Relaxed structures: amorphous Zr67W33 oxide

A learned potential made each cell by melting and quenching, and DFT then relaxed it at 0 K.

A cell of the glass, with its volume free (O70W10Zr20), relaxed in r2SCAN+rVV10:
100
Lattice="11.167 0 0 0 11.167 0 0 0 11.167" pbc="T T T"
O 5.5 6.101 0.141
O 9.316 6.136 0.374
O 6.787 8.368 0.376
O 4.207 8.949 0.44
O 3.948 1.392 0.606
O 10.917 8.889 0.852
W 9.969 10.37 0.901
Zr 10.872 5.131 1.136
Zr 1.861 8.523 1.11
O 3.726 4.66 1.387
Zr 4.613 10.722 1.424
O 10.674 2.994 1.486
Zr 2.747 2.888 1.552
O 10.942 0.499 1.69
Zr 5.238 7.463 1.71
O 2.573 10.417 1.707
O 7.14 6.442 1.978
O 0.851 6.734 1.997
O 6.292 1.117 2.304
O 1.428 4.274 2.332
O 3.256 7.66 2.346
O 9.008 10.14 2.472
O 9.207 4.651 2.607
O 1.665 1.683 2.842
Zr 2.668 5.796 2.849
O 5.624 9.183 2.828
O 9.493 7.559 2.886
W 10.911 2.126 3.029
O 4.061 2.782 3.217
W 8.453 6.137 3.18
O 0.966 9.223 3.214
O 4.771 5.995 3.344
O 4.217 0.125 3.439
O 9.276 1.534 3.415
W 5.578 1.945 3.672
Zr 2.066 10.9 3.7
O 6.487 3.442 4.042
Zr 0.102 7.632 4.005
O 0.207 0.455 4.379
O 10.992 3.386 4.423
Zr 9.575 10.742 4.353
O 1.753 6.461 4.476
O 7.381 6.085 4.629
O 10.08 5.931 4.732
Zr 5.038 9.659 4.726
O 3.054 9.409 4.934
Zr 5.549 5.273 5.014
O 9.91 8.909 5.177
O 5.624 0.997 5.347
O 2.866 0.976 5.504
O 4.97 7.742 5.565
O 8.389 0.264 5.737
W 10.412 4.464 5.929
O 3.615 5.604 5.998
Zr 2.812 7.558 5.956
O 4.818 3.392 6.07
O 0.636 7.814 6.107
O 8.948 3.679 6.314
O 6.143 9.75 6.433
W 3.971 1.839 6.567
O 8.165 7.793 6.678
W 10.017 7.757 6.876
O 0.558 3.905 7.036
O 6.077 5.743 6.965
Zr 7.019 0.349 7.088
O 10.182 5.958 7.266
Zr 6.315 7.777 7.414
O 2.842 8.312 7.734
O 0.868 10.625 7.738
O 2.888 2.645 7.755
Zr 4.312 4.857 7.78
O 4.908 0.953 7.853
O 7.455 2.09 8.129
O 10.236 8.565 8.355
O 7.671 10.394 8.598
O 2.519 5.055 8.769
O 4.587 6.555 8.918
O 5.422 9.07 8.97
O 10.12 3.069 9.085
Zr 1.045 3.628 9.097
O 7.491 7.745 9.255
W 8.347 3.064 9.381
O 4.793 3.588 9.376
W 1.242 10.843 9.392
O 1.527 1.554 9.546
O 3.205 10.897 9.49
O 7.679 4.745 9.578
Zr 3.55 8.381 9.554
Zr 3.728 1.738 9.778
W 6.919 9.596 10.103
O 1.655 9.163 10.254
O 10.853 10.95 10.343
O 0.454 4.796 10.567
Zr 3.734 5.235 10.593
O 2.614 3.316 10.692
Zr 7.519 6.428 10.804
O 5.877 10.875 10.831
O 8.113 2.266 10.88
O 2.737 6.959 10.952
O 8.479 10.228 11.007

A cell of the glass, with its volume free (O70W10Zr20), relaxed in r2SCAN+rVV10:
100
Lattice="10.9869 0 0 0 10.9869 0 0 0 10.9869" pbc="T T T"
Zr 1.056 5.891 0.014
O 3.023 6.911 0.1
Zr 5.613 5.598 0.383
O 0.392 7.858 0.459
O 8.692 8.431 0.548
Zr 2.901 2.588 0.575
O 5.179 1.598 0.672
O 3.723 9.644 0.65
O 5.467 7.571 0.919
O 10.833 10.588 0.977
O 4.662 4.034 1.159
W 10.245 8.952 1.343
W 10.362 1.535 1.472
O 1.114 2.555 1.635
O 8.605 1.009 1.717
O 6.471 9.764 1.795
O 1.279 5.645 2.008
O 6.921 5.692 2.194
Zr 4.602 8.955 2.435
O 3.374 1.958 2.459
O 9.811 3.166 2.655
O 9.086 9.565 2.779
Zr 5.178 2.785 2.853
O 7.22 3.087 2.982
O 2.885 8.073 3.013
O 10.891 8.097 2.963
O 0.135 0.808 3.1
Zr 7.546 10.921 3.127
Zr 1.428 6.803 3.529
O 5.82 0.929 3.588
O 5.44 7.431 3.625
Zr 1.677 1.902 3.677
O 5.065 4.686 3.705
W 6.535 5.972 3.904
W 8.679 3.092 4.054
O 8.697 1.384 4.434
O 4.727 9.649 4.409
O 2.609 0.21 4.472
O 8.046 7.017 4.471
O 1.81 3.75 4.647
Zr 9.552 8.67 4.619
O 4.298 2.592 4.836
O 7.66 4.685 4.859
O 7.767 9.831 4.896
O 2.818 6.347 4.997
Zr 4.544 0.58 5.258
O 9.924 4.022 5.264
O 10.904 6.782 5.307
Zr 3.745 4.485 5.448
Zr 4.221 7.907 5.444
O 10.725 9.977 5.361
O 0.816 1.611 5.654
O 5.426 6.008 5.662
O 2.422 8.751 6.045
Zr 9.051 5.841 6.059
Zr 1.428 10.602 6.069
O 7.631 2.637 6.393
Zr 0.57 3.392 6.433
O 5.816 0.106 6.68
O 8.889 8.215 6.659
O 5.784 8.177 6.767
Zr 7.132 9.663 6.847
O 2.007 4.842 6.878
O 3.214 0.764 6.958
Zr 1.634 6.986 7.073
O 4.553 4.33 7.295
O 3.655 6.9 7.424
O 10.065 2.345 7.529
O 0.259 8.355 7.642
O 8.406 0.183 7.678
O 10.114 5.146 7.715
O 7.678 5.834 7.657
W 8.348 1.983 7.822
Zr 5.591 6.272 7.777
O 1.054 0.072 8.124
O 1.797 2.744 8.196
W 9.642 8.602 8.513
W 2.427 1.047 8.674
Zr 3.024 4.497 8.716
O 7.7 8.794 8.819
O 6.641 1.976 8.931
O 1.604 6.095 8.987
O 8.478 3.498 9.125
O 2.41 8.843 9.147
O 4.092 0.04 9.215
W 8.941 5.212 9.311
O 9.667 7.083 9.447
O 5.235 8.126 9.448
O 3.966 2.531 9.523
O 4.784 5.426 9.544
O 10.076 9.88 9.573
W 5.388 1.157 9.931
O 6.446 10.691 10.244
O 7.426 5.764 10.319
W 3.608 8.409 10.299
O 2.088 1.049 10.485
O 10.194 4.951 10.582
O 2.239 4.254 10.654
O 10.324 1.934 10.774
Zr 6.838 8.836 10.823

A cell of the glass, with its volume free (O70W10Zr20), relaxed in r2SCAN+rVV10:
100
Lattice="11.1681 0 0 0 11.1681 0 0 0 11.1681" pbc="T T T"
Zr 7.294 4.229 0.111
O 0.611 5.254 0.127
O 3.885 1.667 0.23
W 3.62 3.485 0.308
O 9.344 4.502 0.36
O 4.84 6.836 0.483
Zr 4.798 11.015 0.564
O 1.025 0.24 0.711
W 10.833 3.582 0.744
O 8.024 8.64 0.659
O 11.108 8.7 0.738
Zr 7.97 1.088 0.917
O 9.977 1.965 1.046
Zr 0.88 7.01 1.212
O 1.702 2.85 1.428
Zr 6.655 7.28 1.352
O 2.704 8.037 1.368
O 7.424 2.942 1.723
O 5.393 9.159 1.71
O 3.649 4.407 1.837
Zr 9.596 9.023 1.914
O 6.094 0.653 1.99
O 7.004 5.424 2.057
O 3.439 10.903 2.124
O 8.51 10.792 2.262
Zr 1.673 0.866 2.422
O 10.262 6.994 2.416
O 11.064 4.215 2.485
O 1.515 6.067 2.996
Zr 3.433 9.062 2.989
O 1.311 9.883 3.15
Zr 6.635 10.193 3.058
Zr 1.936 4.042 3.208
O 7.679 8.344 3.19
Zr 7.479 3.933 3.53
O 4.514 7.209 3.482
O 0.264 1.552 3.695
O 2.969 2.197 3.7
O 10.107 9.291 4.028
O 8.452 2.115 4.065
Zr 10.714 5.843 4.062
O 4.913 9.88 4.202
O 9.257 4.42 4.327
O 3.721 4.594 4.572
O 6.131 2.906 4.71
O 6.436 5.477 4.709
W 4.779 6.044 4.809
W 0.669 9.163 4.786
O 0.679 4.171 4.863
O 7.565 10.451 4.872
Zr 10.331 2.579 4.99
O 9.104 6.935 4.997
O 2.646 9.049 5.008
Zr 4.201 2.424 5.25
O 0.498 7.434 5.179
W 8.288 8.507 5.166
Zr 7.353 1.25 5.526
O 5.33 0.762 5.683
O 6.684 8.108 5.826
Zr 4.018 10.381 5.973
O 9.3 1.009 6.096
O 0.478 10.228 6.173
O 2.849 0.878 6.272
O 4.48 6.695 6.43
O 0.415 1.81 6.624
O 9.218 9.133 6.57
O 3.449 3.206 6.952
O 9.387 3.522 7.092
Zr 10.056 10.876 7.449
O 7.102 2.083 7.487
W 1.954 2.19 7.471
O 4.876 9.56 7.455
O 7.436 6.733 7.826
Zr 5.737 7.797 7.794
O 1.941 6.307 8.01
O 1.181 3.808 8.135
W 8.461 2.79 8.416
O 8.144 10.591 8.396
O 9.715 1.485 8.774
O 0.126 10.593 8.921
O 2.038 1.346 8.994
O 10.625 5.816 8.967
O 4.26 7.204 9.112
O 7.987 4.437 9.179
W 1.194 5.327 9.184
Zr 8.665 6.457 9.247
O 9.225 8.413 9.527
O 6.524 8.69 9.548
W 7.991 9.71 9.947
O 2.712 4.315 10.176
O 0.285 2.855 10.347
Zr 11.102 0.751 10.352
O 7.817 2.346 10.369
O 1.954 6.995 10.408
O 3.837 9.539 10.572
W 3.615 7.751 10.697
O 7.398 6.301 10.842
O 5.271 3.913 10.922
O 9.266 10.89 10.901
O 6.698 10.955 10.867

A cell of the glass, with its volume free (O72W10Zr21), relaxed in r2SCAN+rVV10:
103
Lattice="11.2261 0 0 0 11.2261 0 0 0 11.2261" pbc="T T T"
Zr 6.037 1.742 0.131
O 6.378 6.366 0.154
O 4.145 2.37 0.302
O 2.748 11.213 0.322
O 0.181 4.939 0.453
O 8.332 2.075 0.647
Zr 2.796 3.667 0.686
O 3.337 8.785 0.681
O 3.397 5.539 0.759
O 10.978 7.814 0.823
O 7.096 10.689 0.869
Zr 9.796 3.845 1.038
O 8.931 6.208 1.356
W 9.353 8.102 1.465
O 9.54 9.821 1.96
O 5.977 1.869 2.187
O 1.587 2.981 2.239
O 7.373 8.336 2.222
Zr 2.856 10.305 2.335
O 0.94 10.691 2.307
O 8.178 4.062 2.449
O 10.137 2.133 2.654
O 4.06 3.741 2.685
W 7.009 10.022 2.708
O 5.25 10.074 2.723
O 10.638 4.517 2.937
Zr 10.469 0.047 3.109
O 8.231 0.38 3.113
O 3.584 0.846 3.088
Zr 7.698 2.307 3.247
O 9.714 7.605 3.342
W 4.505 2.332 3.619
W 0.426 2.988 3.583
Zr 9.031 5.643 3.585
O 2.78 8.796 3.555
O 7.095 6.141 4.088
O 0.665 1.312 4.315
O 6.095 2.516 4.542
O 7.409 9.728 4.496
O 10.576 10.174 4.748
O 4.315 6.548 4.769
O 0.887 6.712 4.841
O 8.683 3.015 5.028
O 0.85 4.001 4.964
O 3.49 2.597 5.126
Zr 2.6 7.67 5.111
Zr 10.558 8.114 5.265
O 9.757 5.953 5.418
W 5.975 6.489 5.431
O 5.358 10.765 5.646
O 1.208 9.007 5.95
O 2.673 0.117 6.222
O 10.311 1.232 6.238
O 6.365 7.966 6.314
Zr 0.594 11.142 6.311
O 6.027 5.144 6.541
O 9.046 8.738 6.523
O 7.846 0.719 6.615
Zr 0.25 5.364 6.555
Zr 7.348 9.927 6.557
W 8.856 2.269 6.689
O 3.542 8.811 6.78
Zr 2.974 2.182 7.035
W 4.304 10.534 7.023
O 2.248 6.499 7.084
O 10.275 3.723 7.22
O 1.73 3.858 7.279
O 11.024 7.353 7.261
O 7.594 3.205 7.649
O 1.189 1.482 7.868
O 4.197 3.618 7.916
O 0.016 10.033 7.853
O 4.276 0.913 7.965
Zr 1.66 8.353 8.001
O 5.764 10.007 8.074
Zr 6.049 4.224 8.519
Zr 9.886 8.63 8.507
O 9.644 1.766 8.636
Zr 2.798 5.098 8.58
O 8.15 9.644 8.644
Zr 0.262 3.044 8.788
O 0.479 5.262 8.786
O 7.281 6.004 8.923
O 2.881 9.884 8.982
O 4.678 5.731 9.283
O 0.433 8.403 9.6
O 9.677 6.824 9.716
O 7.42 0.789 9.824
O 2.442 6.892 9.762
O 2.091 3.664 9.971
O 6.259 3.316 10.216
Zr 6.89 9.941 10.185
O 5.216 8.733 10.334
W 9.151 1.264 10.358
W 8.004 6.22 10.53
Zr 0.445 6.491 10.463
O 5.122 11.219 10.493
W 3.691 10.066 10.586
O 8.616 4.539 10.708
O 9.821 10.931 10.671
O 10.623 2.517 10.776
Zr 4.397 6.837 10.927
O 8.26 8.28 11.076

A cell of the glass, with its volume free (O70W10Zr20), relaxed in r2SCAN+rVV10:
100
Lattice="11.0658 0 0 0 11.0658 0 0 0 11.0658" pbc="T T T"
W 6.325 2.501 0.035
O 5.21 1.032 0.189
O 3.601 6.896 0.284
W 9.905 4.059 0.567
O 8.317 4.85 0.653
W 4.745 5.536 0.666
O 5.241 9.211 0.935
Zr 1.695 6.295 0.995
O 0.282 0.078 1.166
Zr 9.298 0.445 1.189
O 8.151 8.01 1.227
Zr 4.007 10.696 1.214
O 2.997 4.773 1.425
O 0.117 4.935 1.447
O 0.179 7.886 1.45
O 9.755 2.502 1.465
O 2.252 9.561 1.594
O 6.62 2.936 1.657
O 2.764 1.278 1.965
O 5.244 5.429 2.379
W 0.652 9.547 2.425
O 7.576 10.959 2.411
O 9.824 9.86 2.551
O 3.446 7.264 3.017
Zr 8.121 8.726 3.103
O 4.104 10.049 3.302
O 1.522 5.716 3.425
O 6.188 8.022 3.417
W 2.068 1.654 3.543
O 0.642 2.727 3.534
Zr 3.387 5.016 3.528
O 0.938 0.028 3.7
O 5.478 1.062 3.832
W 4.502 8.415 3.839
O 8.744 1.63 3.932
O 9.226 7.357 3.938
O 0.957 8.53 3.886
O 3.355 2.969 4.032
W 7.209 0.603 4.205
Zr 0.005 6.679 4.329
O 10.025 4.907 4.675
O 7.492 9.993 4.784
Zr 9.985 2.894 4.864
O 2.727 0.769 5.07
O 3.764 5.588 5.345
O 6.683 5.731 5.336
O 4.274 8.383 5.61
Zr 4.6 1.66 5.722
O 10.492 9.681 5.84
O 6.874 1.338 5.896
O 8.503 3.517 6.115
Zr 8.498 5.63 6.068
Zr 1.052 10.926 6.109
O 11.006 1.824 6.195
O 10.761 6.944 6.28
O 2.176 9.365 6.477
O 5.4 3.316 6.604
O 8.23 7.713 6.582
Zr 5.23 5.417 6.68
O 2.845 2.538 6.793
O 4.507 0.274 7.078
W 9.696 8.583 7.072
W 3.322 8.177 7.407
Zr 7.176 2.912 7.624
O 4.824 7.142 7.676
O 7.028 5.076 7.796
O 2.049 7.016 7.831
O 0.904 4.001 7.932
O 9.433 5.385 7.994
O 8.934 9.937 7.968
O 0.804 0.262 8.065
O 8.852 1.779 8.061
Zr 10.836 2.17 8.364
W 2.759 3.196 8.433
O 3.673 4.72 8.397
Zr 0.312 5.899 8.554
O 10.527 7.913 8.563
O 3.669 9.265 8.743
O 6.439 1.348 8.799
Zr 4.717 0.116 9.05
O 4.007 2.095 9.11
Zr 8.152 0.235 9.271
O 6.397 10.016 9.517
O 1.492 2.218 9.601
Zr 8.073 5.588 9.604
O 8.074 7.615 9.583
O 7.186 3.575 9.745
O 10.158 3.583 9.926
O 10.184 0.845 10.03
Zr 1.048 0.023 10.228
O 1.398 5.835 10.228
O 0.458 9.254 10.302
O 9.995 6.13 10.37
O 3.1 10.94 10.484
Zr 9.907 8.166 10.712
O 6.151 6.384 10.824
O 4.918 3.904 10.92
Zr 6.754 8.524 10.873
O 8.7 9.959 10.887
O 7.84 1.359 11.043
